Relaxed structures from a DFT study of interstitial O at the coincidence interface of tetragonal WSi2(110) with N-terminated TiN(111)

They can include metastable forms and reference structures, such as a clean host or a free molecule. Learned potentials proposed many of the starting structures, and made any amorphous part.

A slab (N36OSi52Ti27W26), relaxed in r2SCAN with the first 30 atoms held:
142
Lattice="9.0291 0 0 4.4596 7.8509 0 0 0 35.81" pbc="T T F"
Ti 9.008 3.496 12.332
Ti 1.488 0.871 12.423
Ti 7.527 0.857 12.367
Ti 6.018 3.502 12.382
Ti 4.458 6.132 12.35
Ti 7.488 6.1 12.364
Ti 10.525 6.139 12.375
Ti 4.536 0.872 12.461
Ti 3.003 3.52 12.505
N 0.054 0.028 13.44
N 6.02 0.035 13.446
N 10.409 2.684 13.41
N 3.004 5.223 13.431
N 7.472 7.735 13.411
N 4.603 2.68 13.467
N 8.992 5.24 13.517
N 7.53 2.649 13.585
N 6.009 5.255 13.58
Si 9.947 2.996 15.145
W 7.517 4.397 15.073
Si 7.518 1.8 15.235
Si 5.136 3.008 15.206
Si 5.261 5.669 15.233
Si 9.708 5.662 15.187
Si 7.502 7.181 15.15
W 0.703 0.423 15.442
W 5.338 0.416 15.47
W 2.986 4.462 15.484
Si 2.984 1.752 15.637
Si 12.005 7.001 15.594
N 0.004 0.006 6.504
N 3.015 0.007 6.503
N 6.024 0.007 6.506
N 1.492 2.623 6.503
N 4.501 2.624 6.509
N 7.509 2.622 6.502
N 2.978 5.239 6.507
N 5.985 5.24 6.502
N 8.997 5.24 6.499
Ti 6.003 1.746 7.249
Ti 9.016 1.747 7.241
Ti 4.48 4.364 7.25
Ti 7.491 4.364 7.228
Ti 10.502 4.364 7.243
Ti 5.968 6.983 7.241
Ti 8.979 6.983 7.241
Ti 11.988 6.981 7.25
Ti 2.996 1.747 7.251
N 1.523 0.889 8.785
N 4.514 0.888 8.792
N 7.529 0.887 8.778
N 2.999 3.492 8.793
N 6.004 3.5 8.792
N 9.022 3.5 8.787
N 4.487 6.113 8.779
N 7.495 6.121 8.787
N 10.5 6.115 8.782
Ti 0.012 0.014 9.908
Ti 3.028 0.015 9.899
Ti 6.038 0.016 9.918
Ti 1.509 2.629 9.9
Ti 4.508 2.627 9.926
Ti 7.519 2.622 9.881
Ti 2.988 5.245 9.92
Ti 5.99 5.25 9.88
Ti 9.018 5.254 9.875
N 6.025 1.76 11.137
N 9.026 1.759 11.118
N 4.503 4.373 11.138
N 7.501 4.371 11.124
N 10.514 4.376 11.126
N 5.984 6.986 11.118
N 8.995 6.986 11.127
N 3.016 1.759 11.155
N 12.002 6.991 11.154
Si 8.593 5.018 17.495
Si 6.386 1.12 17.64
W 8.63 2.421 17.617
Si 6.396 3.739 17.562
Si 10.871 3.748 17.635
Si 4.115 5.024 17.645
W 6.355 6.332 17.619
Si 8.615 7.626 17.631
Si 1.86 1.098 17.708
W 4.141 2.425 17.691
W 10.855 6.337 17.7
Si 13.129 7.658 17.679
W 0.75 0.453 19.922
W 5.263 0.458 19.923
Si 3.017 1.772 19.917
Si 7.528 1.776 19.884
Si 5.253 3.073 19.92
Si 9.746 3.07 19.895
W 2.983 4.373 19.919
W 7.498 4.379 19.898
Si 5.248 5.693 19.886
Si 9.742 5.686 19.908
Si 7.471 6.982 19.892
Si 11.972 6.983 19.913
Si 1.871 1.104 22.176
Si 6.386 1.105 22.174
W 4.13 2.426 22.186
W 8.636 2.417 22.175
Si 6.389 3.735 22.173
Si 10.891 3.728 22.173
Si 4.1 5.029 22.169
Si 8.61 5.027 22.19
W 6.356 6.34 22.17
W 10.869 6.335 22.185
Si 8.613 7.655 22.171
Si 13.119 7.654 22.181
W 0.747 0.457 24.423
W 5.271 0.45 24.425
Si 3 1.75 24.439
Si 9.752 3.069 24.437
Si 5.243 5.694 24.438
Si 7.481 7.005 24.428
Si 7.514 1.768 24.472
Si 5.252 3.067 24.47
W 2.971 4.377 24.451
W 7.51 4.383 24.466
Si 9.757 5.692 24.494
Si 11.986 7.001 24.46
Si 4.09 5.061 26.65
W 6.304 6.371 26.62
Si 6.372 1.033 26.747
Si 1.849 1.058 26.742
W 4.159 2.396 26.651
W 8.655 2.403 26.696
Si 10.947 3.559 26.691
Si 8.547 5.222 26.732
Si 8.597 7.718 26.73
Si 13.129 7.708 26.75
Si 6.374 3.743 26.828
W 10.855 6.358 26.76
W 3.186 4.182 28.746
W 9.63 4.315 28.681
Si 5.38 5.42 28.682
Si 7.525 2.644 28.888
Si 5.234 2.831 28.995
Si 11.083 6.317 29.25
O 8.372 3.601 29.962

A slab (N36OSi52Ti27W26), relaxed in r2SCAN with the first 30 atoms held:
142
Lattice="9.0291 0 0 4.4596 7.8509 0 0 0 35.81" pbc="T T F"
Ti 9.008 3.496 12.332
Ti 1.488 0.871 12.423
Ti 7.527 0.857 12.367
Ti 6.018 3.502 12.382
Ti 4.458 6.132 12.35
Ti 7.488 6.1 12.364
Ti 10.525 6.139 12.375
Ti 4.536 0.872 12.461
Ti 3.003 3.52 12.505
N 0.054 0.028 13.44
N 6.02 0.035 13.446
N 10.409 2.684 13.41
N 3.004 5.223 13.431
N 7.472 7.735 13.411
N 4.603 2.68 13.467
N 8.992 5.24 13.517
N 7.53 2.649 13.585
N 6.009 5.255 13.58
Si 9.947 2.996 15.145
W 7.517 4.397 15.073
Si 7.518 1.8 15.235
Si 5.136 3.008 15.206
Si 5.261 5.669 15.233
Si 9.708 5.662 15.187
Si 7.502 7.181 15.15
W 0.703 0.423 15.442
W 5.338 0.416 15.47
W 2.986 4.462 15.484
Si 2.984 1.752 15.637
Si 12.005 7.001 15.594
N 0.004 0.006 6.504
N 3.015 0.007 6.503
N 6.024 0.007 6.506
N 1.492 2.623 6.503
N 4.501 2.624 6.509
N 7.509 2.622 6.502
N 2.978 5.239 6.507
N 5.985 5.24 6.501
N 8.997 5.241 6.499
Ti 6.004 1.746 7.249
Ti 9.016 1.747 7.241
Ti 4.481 4.364 7.25
Ti 7.491 4.364 7.228
Ti 10.502 4.364 7.242
Ti 5.968 6.983 7.24
Ti 8.979 6.983 7.241
Ti 11.988 6.981 7.25
Ti 2.996 1.747 7.25
N 1.523 0.889 8.785
N 4.514 0.888 8.792
N 7.529 0.887 8.778
N 2.999 3.492 8.793
N 6.004 3.5 8.792
N 9.022 3.5 8.786
N 4.487 6.113 8.779
N 7.495 6.121 8.787
N 10.5 6.115 8.782
Ti 0.012 0.014 9.908
Ti 3.028 0.015 9.899
Ti 6.038 0.016 9.918
Ti 1.509 2.629 9.9
Ti 4.508 2.627 9.926
Ti 7.519 2.622 9.881
Ti 2.988 5.245 9.92
Ti 5.99 5.25 9.879
Ti 9.018 5.254 9.875
N 6.025 1.76 11.137
N 9.027 1.759 11.118
N 4.503 4.373 11.137
N 7.501 4.371 11.124
N 10.514 4.376 11.126
N 5.984 6.986 11.118
N 8.995 6.986 11.127
N 3.016 1.759 11.155
N 12.002 6.991 11.154
Si 8.592 5.018 17.493
Si 6.385 1.12 17.64
W 8.628 2.421 17.62
Si 6.395 3.739 17.56
Si 10.87 3.748 17.635
Si 4.114 5.025 17.645
W 6.353 6.332 17.622
Si 8.614 7.626 17.631
Si 1.858 1.098 17.707
W 4.139 2.425 17.693
W 10.854 6.337 17.701
Si 13.128 7.658 17.678
W 0.747 0.452 19.926
W 5.261 0.458 19.926
Si 3.014 1.772 19.916
Si 7.526 1.775 19.885
Si 5.249 3.073 19.918
Si 9.743 3.07 19.894
W 2.981 4.373 19.922
W 7.495 4.38 19.899
Si 5.246 5.693 19.886
Si 9.741 5.687 19.911
Si 7.469 6.981 19.889
Si 11.97 6.984 19.91
Si 1.868 1.105 22.173
Si 6.382 1.103 22.177
W 4.124 2.428 22.192
W 8.633 2.418 22.181
Si 6.385 3.733 22.158
Si 10.89 3.727 22.173
Si 4.092 5.029 22.174
Si 8.606 5.024 22.181
W 6.354 6.339 22.178
W 10.866 6.332 22.191
Si 8.608 7.656 22.17
Si 13.114 7.652 22.185
W 5.266 0.443 24.427
W 0.745 0.459 24.425
Si 3.002 1.755 24.441
Si 5.237 5.691 24.417
Si 7.479 7.009 24.442
Si 7.509 1.758 24.465
Si 5.248 3.066 24.458
Si 9.745 3.061 24.453
W 2.966 4.382 24.479
W 7.511 4.379 24.466
Si 9.761 5.695 24.452
Si 11.976 6.999 24.496
Si 8.586 5.202 26.645
W 6.335 6.362 26.604
Si 1.862 1.038 26.731
Si 6.376 1.08 26.737
W 4.166 2.423 26.665
W 8.657 2.38 26.689
Si 10.966 3.533 26.737
Si 4.14 5.079 26.651
Si 13.158 7.704 26.722
Si 6.364 3.725 26.789
W 10.839 6.396 26.812
Si 8.628 7.733 26.761
W 9.465 4.128 28.642
Si 7.198 5.296 28.666
W 3.04 4.465 28.753
O 11.894 6.45 28.845
Si 7.377 2.804 28.981
Si 5.032 2.9 28.951
Si 10.234 6.435 29.422

A slab (N36OSi52Ti27W26), relaxed in r2SCAN with the first 30 atoms held:
142
Lattice="9.0291 0 0 4.4596 7.8509 0 0 0 35.81" pbc="T T F"
Ti 9.008 3.496 12.332
Ti 1.488 0.871 12.423
Ti 7.527 0.857 12.367
Ti 6.018 3.502 12.382
Ti 4.458 6.132 12.35
Ti 7.488 6.1 12.364
Ti 10.525 6.139 12.375
Ti 4.536 0.872 12.461
Ti 3.003 3.52 12.505
N 0.054 0.028 13.44
N 6.02 0.035 13.446
N 10.409 2.684 13.41
N 3.004 5.223 13.431
N 7.472 7.735 13.411
N 4.603 2.68 13.467
N 8.992 5.24 13.517
N 7.53 2.649 13.585
N 6.009 5.255 13.58
Si 9.947 2.996 15.145
W 7.517 4.397 15.073
Si 7.518 1.8 15.235
Si 5.136 3.008 15.206
Si 5.261 5.669 15.233
Si 9.708 5.662 15.187
Si 7.502 7.181 15.15
W 0.703 0.423 15.442
W 5.338 0.416 15.47
W 2.986 4.462 15.484
Si 2.984 1.752 15.637
Si 12.005 7.001 15.594
N 0.004 0.006 6.504
N 3.015 0.007 6.503
N 6.023 0.007 6.506
N 1.492 2.623 6.503
N 4.501 2.624 6.509
N 7.509 2.622 6.502
N 2.978 5.239 6.507
N 5.985 5.24 6.502
N 8.997 5.24 6.499
Ti 6.003 1.746 7.249
Ti 9.016 1.747 7.241
Ti 4.48 4.364 7.25
Ti 7.491 4.364 7.228
Ti 10.502 4.364 7.242
Ti 5.968 6.983 7.241
Ti 8.979 6.983 7.241
Ti 11.988 6.981 7.249
Ti 2.996 1.747 7.251
N 1.523 0.889 8.785
N 4.514 0.888 8.792
N 7.529 0.887 8.778
N 2.999 3.492 8.793
N 6.004 3.5 8.792
N 9.022 3.5 8.787
N 4.487 6.113 8.779
N 7.495 6.121 8.787
N 10.5 6.115 8.782
Ti 0.012 0.014 9.907
Ti 3.028 0.015 9.899
Ti 6.038 0.016 9.918
Ti 1.509 2.629 9.9
Ti 4.508 2.627 9.926
Ti 7.519 2.622 9.881
Ti 2.988 5.245 9.919
Ti 5.99 5.25 9.879
Ti 9.018 5.254 9.875
N 6.025 1.76 11.137
N 9.026 1.759 11.118
N 4.503 4.373 11.138
N 7.501 4.371 11.124
N 10.514 4.376 11.126
N 5.984 6.985 11.118
N 8.995 6.986 11.127
N 3.016 1.759 11.155
N 12.002 6.991 11.154
Si 8.595 5.018 17.497
Si 6.388 1.121 17.641
W 8.631 2.421 17.616
Si 6.397 3.739 17.561
Si 10.87 3.747 17.636
Si 4.117 5.025 17.645
W 6.355 6.333 17.617
Si 8.615 7.625 17.632
Si 1.86 1.098 17.709
W 4.141 2.425 17.689
W 10.856 6.336 17.698
Si 13.129 7.658 17.68
W 0.75 0.452 19.92
W 5.265 0.459 19.919
Si 3.014 1.768 19.915
Si 7.53 1.775 19.887
Si 5.255 3.073 19.918
Si 9.746 3.068 19.903
W 2.985 4.373 19.915
W 7.499 4.38 19.891
Si 5.248 5.694 19.887
Si 9.745 5.687 19.908
Si 7.472 6.983 19.895
Si 11.977 6.986 19.915
Si 1.865 1.101 22.178
Si 6.397 1.108 22.172
W 4.126 2.423 22.17
W 8.64 2.415 22.18
Si 6.389 3.731 22.166
Si 10.893 3.727 22.174
Si 4.1 5.033 22.167
Si 8.615 5.029 22.173
W 6.351 6.344 22.165
W 10.875 6.334 22.174
Si 8.614 7.655 22.185
Si 13.115 7.657 22.204
W 5.254 0.43 24.382
Si 2.989 1.74 24.437
Si 5.248 3.03 24.414
W 2.984 4.378 24.429
W 7.51 4.397 24.427
Si 5.239 5.69 24.447
Si 7.481 7.011 24.428
W 0.731 0.436 24.459
Si 9.752 3.059 24.456
Si 9.767 5.692 24.463
Si 11.949 7.024 24.497
Si 7.497 1.765 24.577
W 4.116 2.421 26.626
Si 6.366 3.523 26.577
Si 10.998 3.525 26.646
Si 8.537 5.187 26.631
Si 1.91 1.031 26.741
W 8.708 2.553 26.715
Si 4.178 5 26.662
W 6.322 6.333 26.666
Si 13.109 7.548 26.726
Si 8.748 7.754 26.703
W 10.859 6.214 26.793
O 8.126 0.898 27.883
Si 6.507 0.423 28.338
W 9.812 4.419 28.553
Si 7.366 4.049 28.723
W 3.361 4.09 28.761
Si 5.326 5.585 28.832
Si 5.393 2.53 28.898
Si 11.203 6.229 29.483

A slab (N36OSi52Ti27W26), relaxed in r2SCAN with the first 30 atoms held:
142
Lattice="9.0291 0 0 4.4596 7.8509 0 0 0 35.81" pbc="T T F"
Ti 9.008 3.496 12.332
Ti 1.488 0.871 12.423
Ti 7.527 0.857 12.367
Ti 6.018 3.502 12.382
Ti 4.458 6.132 12.35
Ti 7.488 6.1 12.364
Ti 10.525 6.139 12.375
Ti 4.536 0.872 12.461
Ti 3.003 3.52 12.505
N 0.054 0.028 13.44
N 6.02 0.035 13.446
N 10.409 2.684 13.41
N 3.004 5.223 13.431
N 7.472 7.735 13.411
N 4.603 2.68 13.467
N 8.992 5.24 13.517
N 7.53 2.649 13.585
N 6.009 5.255 13.58
Si 9.947 2.996 15.145
W 7.517 4.397 15.073
Si 7.518 1.8 15.235
Si 5.136 3.008 15.206
Si 5.261 5.669 15.233
Si 9.708 5.662 15.187
Si 7.502 7.181 15.15
W 0.703 0.423 15.442
W 5.338 0.416 15.47
W 2.986 4.462 15.484
Si 2.984 1.752 15.637
Si 12.005 7.001 15.594
O 9.864 7.497 5.378
N 6.159 0.083 6.399
N 0.024 0.008 6.517
N 2.968 0.047 6.496
N 1.497 2.624 6.514
N 4.522 2.623 6.516
N 7.521 2.636 6.515
N 5.989 5.24 6.51
N 9.01 5.176 6.492
N 2.99 5.256 6.515
Ti 8.995 6.989 7.02
Ti 7.5 4.371 7.25
Ti 2.994 1.753 7.273
Ti 6.01 1.836 7.309
Ti 9.025 1.75 7.26
Ti 4.495 4.371 7.258
Ti 10.509 4.356 7.263
Ti 12.071 6.94 7.312
Ti 5.982 6.985 7.261
N 1.525 0.893 8.789
N 4.522 0.892 8.779
N 7.521 0.879 8.767
N 3.003 3.494 8.803
N 5.999 3.497 8.789
N 9.028 3.499 8.792
N 4.482 6.109 8.779
N 7.484 6.113 8.786
N 10.506 6.12 8.766
Ti 0.017 0.021 9.928
Ti 3.041 0.01 9.881
Ti 6.034 0.015 9.892
Ti 1.511 2.63 9.908
Ti 4.505 2.628 9.937
Ti 7.528 2.626 9.906
Ti 2.99 5.241 9.93
Ti 5.992 5.248 9.882
Ti 9.024 5.27 9.854
N 6.026 1.759 11.137
N 9.027 1.758 11.123
N 4.503 4.372 11.146
N 7.502 4.374 11.125
N 10.511 4.378 11.127
N 5.989 6.986 11.118
N 8.996 6.986 11.12
N 3.017 1.756 11.157
N 12.001 6.993 11.155
Si 8.593 5.018 17.495
Si 6.386 1.121 17.64
W 8.63 2.422 17.618
Si 6.396 3.74 17.561
Si 10.871 3.748 17.636
Si 4.115 5.025 17.645
W 6.354 6.332 17.619
Si 8.615 7.627 17.631
Si 1.86 1.099 17.707
W 4.14 2.426 17.691
W 10.855 6.337 17.7
Si 13.129 7.658 17.679
W 0.749 0.454 19.922
W 5.263 0.459 19.923
Si 3.015 1.772 19.916
Si 7.528 1.777 19.885
Si 5.253 3.074 19.919
Si 9.746 3.071 19.896
W 2.983 4.374 19.92
W 7.498 4.38 19.897
Si 5.247 5.694 19.886
Si 9.742 5.687 19.908
Si 7.47 6.983 19.891
Si 11.972 6.984 19.914
Si 1.868 1.105 22.176
Si 6.387 1.105 22.172
W 4.128 2.427 22.185
W 8.636 2.42 22.18
Si 6.389 3.737 22.168
Si 10.892 3.73 22.178
Si 4.097 5.03 22.171
Si 8.612 5.03 22.186
W 6.355 6.341 22.17
W 10.871 6.334 22.188
Si 8.613 7.655 22.171
Si 13.118 7.653 22.183
W 5.272 0.446 24.421
W 0.743 0.456 24.424
Si 3 1.748 24.436
Si 9.747 3.066 24.449
Si 5.241 5.694 24.435
Si 7.482 7.008 24.424
Si 7.513 1.764 24.473
Si 5.248 3.062 24.45
W 2.97 4.381 24.465
W 7.509 4.385 24.462
Si 9.763 5.696 24.501
Si 11.984 7.004 24.472
W 4.164 2.392 26.641
W 6.31 6.38 26.608
Si 1.846 1.052 26.736
W 8.652 2.426 26.689
Si 10.954 3.529 26.7
Si 6.37 3.701 26.741
Si 4.111 5.078 26.669
Si 8.531 5.223 26.713
Si 8.614 7.72 26.724
Si 6.387 1.045 26.773
W 10.862 6.346 26.791
Si 13.136 7.721 26.774
W 9.685 4.369 28.623
W 3.242 4.156 28.749
Si 5.555 5.259 28.682
Si 7.553 3.069 28.885
Si 5.273 2.74 29.019
Si 11.169 6.277 29.303

A slab (N36OSi52Ti27W26), relaxed in r2SCAN with the first 30 atoms held:
142
Lattice="9.0291 0 0 4.4596 7.8509 0 0 0 35.81" pbc="T T F"
Ti 9.008 3.496 12.332
Ti 1.488 0.871 12.423
Ti 7.527 0.857 12.367
Ti 6.018 3.502 12.382
Ti 4.458 6.132 12.35
Ti 7.488 6.1 12.364
Ti 10.525 6.139 12.375
Ti 4.536 0.872 12.461
Ti 3.003 3.52 12.505
N 0.054 0.028 13.44
N 6.02 0.035 13.446
N 10.409 2.684 13.41
N 3.004 5.223 13.431
N 7.472 7.735 13.411
N 4.603 2.68 13.467
N 8.992 5.24 13.517
N 7.53 2.649 13.585
N 6.009 5.255 13.58
Si 9.947 2.996 15.145
W 7.517 4.397 15.073
Si 7.518 1.8 15.235
Si 5.136 3.008 15.206
Si 5.261 5.669 15.233
Si 9.708 5.662 15.187
Si 7.502 7.181 15.15
W 0.703 0.423 15.442
W 5.338 0.416 15.47
W 2.986 4.462 15.484
Si 2.984 1.752 15.637
Si 12.005 7.001 15.594
N 0.004 0.006 6.504
N 3.015 0.007 6.503
N 6.024 0.007 6.506
N 1.492 2.623 6.503
N 4.501 2.624 6.509
N 7.509 2.622 6.502
N 2.978 5.239 6.507
N 5.985 5.24 6.502
N 8.997 5.241 6.499
Ti 6.004 1.746 7.249
Ti 9.016 1.747 7.241
Ti 4.481 4.364 7.25
Ti 7.491 4.364 7.228
Ti 10.502 4.364 7.243
Ti 5.968 6.983 7.241
Ti 8.979 6.983 7.241
Ti 11.988 6.981 7.25
Ti 2.996 1.747 7.251
N 1.523 0.889 8.785
N 4.514 0.888 8.792
N 7.529 0.887 8.778
N 2.999 3.492 8.793
N 6.004 3.5 8.792
N 9.022 3.5 8.787
N 4.487 6.113 8.779
N 7.495 6.121 8.787
N 10.5 6.115 8.782
Ti 0.012 0.014 9.908
Ti 3.028 0.015 9.899
Ti 6.038 0.016 9.918
Ti 1.509 2.629 9.9
Ti 4.508 2.627 9.926
Ti 7.519 2.622 9.881
Ti 2.988 5.245 9.92
Ti 5.99 5.25 9.88
Ti 9.018 5.254 9.875
N 6.025 1.76 11.137
N 9.026 1.759 11.118
N 4.503 4.373 11.138
N 7.501 4.371 11.124
N 10.514 4.376 11.126
N 5.984 6.986 11.118
N 8.995 6.986 11.127
N 3.016 1.759 11.156
N 12.002 6.991 11.154
Si 8.593 5.019 17.495
Si 6.386 1.121 17.64
W 8.63 2.421 17.616
Si 6.395 3.739 17.562
Si 10.87 3.748 17.636
Si 4.115 5.026 17.645
W 6.354 6.333 17.618
Si 8.614 7.626 17.632
Si 1.86 1.099 17.707
W 4.14 2.426 17.69
W 10.855 6.337 17.699
Si 13.128 7.658 17.679
W 0.749 0.453 19.919
W 5.262 0.458 19.921
Si 3.014 1.771 19.917
Si 7.526 1.776 19.885
Si 5.253 3.075 19.917
Si 9.745 3.071 19.895
W 2.982 4.375 19.917
W 7.498 4.381 19.894
Si 5.247 5.694 19.888
Si 9.741 5.687 19.908
Si 7.471 6.983 19.893
Si 11.972 6.984 19.915
Si 1.863 1.102 22.181
Si 6.384 1.105 22.177
W 4.13 2.429 22.175
W 8.633 2.42 22.172
Si 6.389 3.736 22.169
Si 10.891 3.731 22.17
Si 4.102 5.032 22.177
Si 8.61 5.029 22.19
W 6.356 6.338 22.169
W 10.871 6.337 22.185
Si 8.612 7.654 22.176
Si 13.117 7.654 22.178
W 5.264 0.44 24.424
W 0.745 0.46 24.412
Si 3.008 1.758 24.402
Si 9.752 3.064 24.432
W 2.968 4.39 24.448
Si 7.473 6.997 24.442
Si 7.512 1.748 24.481
Si 5.265 3.066 24.454
W 7.515 4.37 24.455
Si 5.248 5.704 24.458
Si 9.752 5.695 24.493
Si 11.983 7.005 24.474
Si 1.9 1.126 26.6
W 4.157 2.425 26.613
W 6.295 6.379 26.647
W 8.669 2.413 26.672
Si 10.96 3.59 26.686
Si 4.098 5.051 26.653
Si 8.505 5.229 26.698
Si 6.362 1.084 26.817
Si 6.37 3.757 26.827
W 10.84 6.356 26.774
Si 8.596 7.724 26.756
Si 13.038 7.75 26.97
O 4.956 7.326 28.369
W 9.584 4.283 28.599
W 3.178 4.174 28.776
Si 5.146 5.68 28.838
Si 5.212 2.692 28.93
Si 7.513 2.878 28.875
Si 10.995 6.251 29.273

A slab (N36OSi52Ti27W26), relaxed in r2SCAN with the first 30 atoms held:
142
Lattice="9.0291 0 0 4.4596 7.8509 0 0 0 35.81" pbc="T T F"
Ti 9.008 3.496 12.332
Ti 1.488 0.871 12.423
Ti 7.527 0.857 12.367
Ti 6.018 3.502 12.382
Ti 4.458 6.132 12.35
Ti 7.488 6.1 12.364
Ti 10.525 6.139 12.375
Ti 4.536 0.872 12.461
Ti 3.003 3.52 12.505
N 0.054 0.028 13.44
N 6.02 0.035 13.446
N 10.409 2.684 13.41
N 3.004 5.223 13.431
N 7.472 7.735 13.411
N 4.603 2.68 13.467
N 8.992 5.24 13.517
N 7.53 2.649 13.585
N 6.009 5.255 13.58
Si 9.947 2.996 15.145
W 7.517 4.397 15.073
Si 7.518 1.8 15.235
Si 5.136 3.008 15.206
Si 5.261 5.669 15.233
Si 9.708 5.662 15.187
Si 7.502 7.181 15.15
W 0.703 0.423 15.442
W 5.338 0.416 15.47
W 2.986 4.462 15.484
Si 2.984 1.752 15.637
Si 12.005 7.001 15.594
O 9.011 0.719 5.369
N 4.468 7.691 6.386
N 1.546 2.643 6.497
N 4.498 2.616 6.52
N 7.445 2.647 6.492
N 2.97 5.219 6.521
N 5.991 5.219 6.515
N 8.997 5.239 6.51
N 7.462 7.839 6.51
N 10.497 7.84 6.515
Ti 9.01 1.727 7.002
Ti 8.98 6.968 7.249
Ti 3 1.743 7.272
Ti 5.995 1.744 7.269
Ti 4.479 4.351 7.27
Ti 7.494 4.356 7.251
Ti 10.497 4.351 7.264
Ti 6.038 6.929 7.301
Ti 11.919 6.927 7.31
N 1.523 0.877 8.772
N 4.514 0.882 8.801
N 7.533 0.878 8.759
N 3.001 3.487 8.798
N 6 3.494 8.797
N 9.02 3.517 8.791
N 4.484 6.124 8.766
N 7.496 6.124 8.786
N 10.498 6.119 8.782
Ti 0.013 0.018 9.879
Ti 3.03 0.015 9.91
Ti 6.036 0.015 9.927
Ti 1.5 2.619 9.882
Ti 4.509 2.623 9.934
Ti 7.53 2.607 9.859
Ti 2.99 5.237 9.941
Ti 5.99 5.239 9.906
Ti 9.014 5.253 9.879
N 6.029 1.761 11.137
N 9.026 1.758 11.111
N 4.502 4.371 11.142
N 7.502 4.367 11.125
N 10.514 4.371 11.127
N 5.982 6.985 11.118
N 8.996 6.987 11.136
N 3.013 1.758 11.156
N 12.004 6.991 11.154
Si 8.593 5.017 17.495
Si 6.386 1.12 17.64
W 8.63 2.421 17.617
Si 6.396 3.739 17.561
Si 10.871 3.747 17.635
Si 4.115 5.024 17.645
W 6.354 6.332 17.619
Si 8.615 7.625 17.631
Si 1.86 1.098 17.708
W 4.141 2.425 17.691
W 10.856 6.336 17.7
Si 13.129 7.657 17.679
W 0.749 0.453 19.922
W 5.263 0.458 19.923
Si 3.016 1.771 19.916
Si 7.528 1.776 19.885
Si 5.253 3.073 19.919
Si 9.746 3.07 19.896
W 2.983 4.372 19.92
W 7.499 4.379 19.897
Si 5.247 5.692 19.886
Si 9.743 5.686 19.908
Si 7.471 6.982 19.891
Si 11.972 6.983 19.914
Si 1.869 1.104 22.176
Si 6.388 1.104 22.172
W 4.128 2.425 22.185
W 8.636 2.418 22.179
Si 6.39 3.735 22.168
Si 10.892 3.728 22.178
Si 4.098 5.028 22.171
Si 8.612 5.028 22.186
W 6.355 6.339 22.17
W 10.871 6.332 22.187
Si 8.614 7.654 22.171
Si 13.118 7.651 22.183
W 5.273 0.444 24.421
W 0.744 0.455 24.424
Si 3 1.747 24.435
Si 9.747 3.064 24.449
Si 5.241 5.692 24.435
Si 7.483 7.006 24.424
Si 7.513 1.762 24.473
Si 5.248 3.061 24.45
W 2.97 4.38 24.465
W 7.51 4.383 24.462
Si 9.763 5.694 24.501
Si 11.984 7.003 24.473
W 4.164 2.39 26.64
W 6.31 6.378 26.608
Si 1.847 1.05 26.736
W 8.652 2.425 26.69
Si 10.954 3.528 26.701
Si 6.37 3.699 26.74
Si 4.111 5.076 26.669
Si 8.531 5.221 26.713
Si 8.614 7.719 26.724
Si 6.387 1.044 26.773
W 10.862 6.344 26.791
Si 13.136 7.72 26.774
W 9.684 4.368 28.623
W 3.241 4.156 28.75
Si 5.556 5.256 28.681
Si 7.552 3.069 28.885
Si 5.272 2.737 29.018
Si 11.169 6.276 29.303
